Relaxed structures: Al4SbPS3

Hydrostatic pressure was applied to Al4SbPS3. The atoms and the lattice relaxed at each pressure.

Al4SbPS3 (P-6m2), at 2 GPa, relaxed in PBE:
{"group": "P-6m2", "cell": {"a": 7.616, "c": 3.678}, "sites": [["Al", "1c", "1/3", "2/3", 0], ["Al", "3k", 0.3122, 0.1561, 0.5], ["P", "1f", "2/3", "1/3", 0.5], ["S", "3k", 0.204, 0.4079, 0.5], ["Sb", "1a", 0, 0, 0]]}

Al4SbPS3 (P-6m2), at 4 GPa, relaxed in PBE:
{"group": "P-6m2", "cell": {"a": 7.569, "c": 3.633}, "sites": [["Al", "1c", "1/3", "2/3", 0], ["Al", "3k", 0.3129, 0.1565, 0.5], ["P", "1f", "2/3", "1/3", 0.5], ["S", "3k", 0.204, 0.408, 0.5], ["Sb", "1a", 0, 0, 0]]}

Al4SbPS3 (P-6m2), at 8 GPa, relaxed in PBE:
{"group": "P-6m2", "cell": {"a": 7.487, "c": 3.558}, "sites": [["Al", "1c", "1/3", "2/3", 0], ["Al", "3k", 0.3138, 0.1569, 0.5], ["P", "1f", "2/3", "1/3", 0.5], ["S", "3k", 0.204, 0.408, 0.5], ["Sb", "1a", 0, 0, 0]]}
